Relaxed point defects in ZrAl (Cmcm)

Each is one defect in a periodic cell, named by the atoms that it adds and removes. Nearby atoms may have rearranged, and its site needn't be the most stable one. Unless it was free, the lattice is the bulk crystal's, which may come from another functional.

One interstitial He atom (Al8HeZr8), relaxed in LDA with the lattice free:
17
Lattice="3.3023 -10.7971 0.005 4.9539 -16.1937 -4.2358 4.973 5.4045 -0.003" pbc="T T T"
Zr 6.527 -19.958 -3.152
Al 9.975 -17.054 -3.154
Zr 8.282 -14.586 -3.16
Zr 4.959 -14.515 -3.162
Al 8.377 -11.671 -3.15
Al 4.882 -11.607 -3.151
Zr 6.685 -9.233 -3.16
Al 6.544 -17.031 -3.134
He 8.278 -18.983 -2.782
Zr 6.611 -12.552 -1.135
Al 4.934 -10.148 -0.995
Al 8.308 -10.144 -1.042
Zr 8.293 -7.266 -1.036
Al 3.278 -4.678 -1.027
Al 6.656 -4.744 -1.027
Zr 6.627 -1.858 -1.013
Zr 4.958 -7.128 -0.918
